Relaxed structures from a DFT study of one Ta atom on free-standing monolayer 1H-WS2 with two S vacancies, one in each face and as close as they can be

They can include metastable forms and reference structures, such as a clean host or a free molecule. Learned potentials proposed many of the starting structures, and made any amorphous part.

A slab (S52TaW27, net moment 3 μB), relaxed in r2SCAN+rVV10:
80
Lattice="14.2655 8.2362 0 -14.2655 8.2362 0 0 0 17" pbc="T T F"
S -11.053 8.162 6.781
S 11.051 8.164 6.782
S -4.753 2.743 6.861
S -1.561 2.707 6.852
S 1.557 2.705 6.853
S 4.75 2.743 6.861
S -6.322 5.485 6.872
S -3.155 5.464 6.891
S -0.002 5.464 6.905
S 3.152 5.463 6.891
S 6.32 5.485 6.872
S -7.897 8.222 6.857
S -4.726 8.233 6.886
S -1.574 8.235 6.904
S 1.571 8.234 6.904
S 4.723 8.232 6.886
S 7.894 8.222 6.857
S -6.33 10.975 6.874
S -3.14 11.01 6.897
S -0.001 11.018 6.91
S 3.137 11.009 6.897
S 6.328 10.975 6.874
S -4.763 13.712 6.877
S 4.761 13.711 6.876
S -1.536 13.839 6.914
S 1.535 13.838 6.913
W -3.161 3.616 8.44
W -0.002 3.604 8.443
W 3.158 3.615 8.44
W -11.083 6.422 8.432
W -7.911 6.398 8.43
W -4.74 6.392 8.446
W 4.737 6.392 8.446
W 7.909 6.398 8.43
W 11.081 6.423 8.432
W -12.606 9.086 8.361
W -9.495 9.135 8.402
W -6.328 9.143 8.434
W 6.325 9.142 8.435
W 9.492 9.135 8.402
W 12.604 9.089 8.361
W -7.927 11.887 8.431
W -4.753 11.896 8.444
W 4.75 11.895 8.444
W 7.925 11.887 8.431
W -1.582 6.387 8.462
W 1.579 6.386 8.462
W -3.156 9.163 8.457
W -0.001 9.166 8.467
W 3.153 9.163 8.457
W -1.57 11.956 8.464
W 1.568 11.955 8.464
W 0 14.842 8.513
S -1.547 2.638 10.042
S 1.542 2.636 10.042
S -0.002 5.449 10.012
S -9.498 5.492 9.997
S -6.334 5.479 9.999
S -3.166 5.451 10.011
S 3.163 5.45 10.011
S 6.331 5.479 9.999
S 9.496 5.492 9.997
S -11.087 8.239 9.979
S -7.92 8.23 9.986
S -4.745 8.232 10.005
S -1.582 8.233 10.022
S 1.58 8.232 10.022
S 4.743 8.232 10.005
S 7.917 8.229 9.986
S 11.085 8.24 9.979
S -9.504 10.955 9.982
S -6.342 10.973 9.998
S -3.157 11.01 10.015
S -0.001 11.019 10.021
S 3.155 11.009 10.015
S 6.339 10.973 9.998
S 9.501 10.955 9.982
S -1.56 13.837 10.035
S 1.559 13.836 10.035
Ta -0.001 0.494 10.219

A slab (S52TaW27, net moment 3 μB), relaxed in r2SCAN+rVV10:
80
Lattice="14.2655 8.2362 0 -14.2655 8.2362 0 0 0 17" pbc="T T F"
S -1.542 2.844 6.782
S 1.671 13.75 6.782
S 1.515 2.671 6.914
S -4.75 2.767 6.861
S 4.725 2.751 6.91
S -9.493 5.517 6.877
S -6.339 5.528 6.874
S -3.172 5.548 6.857
S 0.011 5.529 6.876
S 3.163 5.474 6.897
S 6.349 5.505 6.904
S 9.535 5.528 6.906
S -11.215 8.248 6.914
S 4.775 8.236 6.886
S -7.964 8.274 6.897
S -4.766 8.289 6.886
S -1.588 8.28 6.872
S 1.597 8.254 6.874
S 7.959 8.259 6.891
S 11.144 8.257 6.853
S -6.344 11.017 6.904
S -3.154 11.034 6.891
S 0.001 11.01 6.861
S 3.198 10.987 6.857
S 6.356 10.992 6.872
S -1.563 13.793 6.853
W -1.566 1.037 8.361
W -6.33 3.689 8.431
W -3.163 3.708 8.402
W -0.02 3.688 8.432
W -11.102 6.41 8.433
W -7.925 6.434 8.445
W -4.753 6.447 8.435
W -1.584 6.447 8.43
W 1.589 6.428 8.445
W 11.146 6.458 8.444
W -3.165 9.197 8.447
W 0.009 9.181 8.431
W 3.186 9.168 8.435
W 6.362 9.168 8.447
W 9.556 9.189 8.44
W 1.609 11.914 8.402
W 4.771 11.912 8.43
W -1.551 11.952 8.44
W 0.094 14.632 8.362
W 1.413 0.84 8.513
W 3.129 3.641 8.464
W 6.329 3.677 8.468
W 4.754 6.41 8.457
W 7.946 6.436 8.463
W -9.568 9.16 8.464
W -6.357 9.183 8.457
W -4.74 11.935 8.462
S 1.504 2.694 10.035
S -4.735 2.79 9.982
S -1.591 2.777 9.979
S 4.724 2.751 10.022
S -9.504 5.503 9.998
S -6.332 5.519 9.998
S -3.167 5.524 9.986
S -0.006 5.526 9.997
S 3.154 5.489 10.016
S 6.347 5.513 10.023
S 9.548 5.536 10.013
S -11.202 8.228 10.035
S -7.955 8.259 10.016
S -4.756 8.272 10.006
S -1.577 8.273 9.999
S 1.593 8.265 9.998
S 4.766 8.253 10.006
S 7.964 8.275 10.011
S 11.21 8.28 10.043
S -6.338 11.011 10.023
S -3.138 11.03 10.011
S 0.028 11.012 9.983
S 3.18 11.003 9.987
S 6.356 11.005 9.999
S 1.589 13.741 9.979
S -1.51 13.839 10.044
Ta 13.838 8.013 10.218

A slab (S52TaW27, net moment 3 μB), relaxed in r2SCAN+rVV10:
80
Lattice="14.2655 8.2362 0 -14.2655 8.2362 0 0 0 17" pbc="T T F"
Ta -0.004 0.503 6.782
S -1.552 2.649 6.956
S 1.539 2.647 6.956
S -9.502 5.502 7.002
S -6.338 5.489 7.001
S -3.17 5.462 6.988
S -0.006 5.459 6.987
S 3.159 5.46 6.989
S 6.327 5.489 7.001
S 9.492 5.503 7.003
S -11.089 8.249 7.021
S -7.923 8.24 7.014
S -4.749 8.243 6.994
S -1.586 8.243 6.977
S 1.576 8.243 6.977
S 4.739 8.242 6.995
S 7.913 8.24 7.013
S 11.08 8.25 7.02
S -9.508 10.965 7.018
S -6.346 10.984 7.002
S -3.161 11.02 6.984
S -0.005 11.029 6.978
S 3.151 11.019 6.984
S 6.335 10.983 7.002
S 9.496 10.966 7.017
S -1.564 13.848 6.965
S 1.555 13.846 6.965
W -1.586 6.397 8.537
W 1.575 6.396 8.537
W -3.159 9.174 8.542
W -0.005 9.177 8.532
W 3.149 9.173 8.543
W -1.574 11.966 8.535
W 1.564 11.966 8.536
W -0.003 14.853 8.487
W -3.165 3.627 8.559
W -0.007 3.614 8.556
W 3.153 3.625 8.56
W 6.334 3.661 8.569
W -11.086 6.432 8.567
W -7.915 6.408 8.57
W -4.744 6.403 8.553
W 4.733 6.402 8.553
W 7.905 6.408 8.57
W 11.077 6.434 8.567
W -12.609 9.095 8.639
W -9.498 9.145 8.598
W 9.488 9.146 8.597
W 12.599 9.099 8.637
W -6.331 9.153 8.565
W 6.321 9.153 8.565
W -4.757 11.906 8.555
W 4.746 11.906 8.555
W 7.92 11.898 8.569
S -1.565 2.717 10.146
S 1.552 2.714 10.146
S -4.757 2.754 10.138
S 4.746 2.754 10.139
S -6.326 5.495 10.128
S -3.159 5.474 10.109
S -0.006 5.474 10.093
S 3.147 5.473 10.109
S 6.316 5.495 10.128
S 9.499 5.486 10.123
S -7.9 8.232 10.143
S -4.729 8.243 10.114
S -1.578 8.245 10.095
S 1.567 8.245 10.095
S 4.719 8.242 10.114
S 7.89 8.233 10.143
S -6.334 10.986 10.126
S -3.143 11.02 10.102
S -0.006 11.029 10.09
S 3.133 11.019 10.103
S 6.324 10.985 10.126
S 4.757 13.722 10.124
S -1.54 13.849 10.086
S 1.531 13.848 10.086
S -11.057 8.172 10.218
S 11.048 8.175 10.217
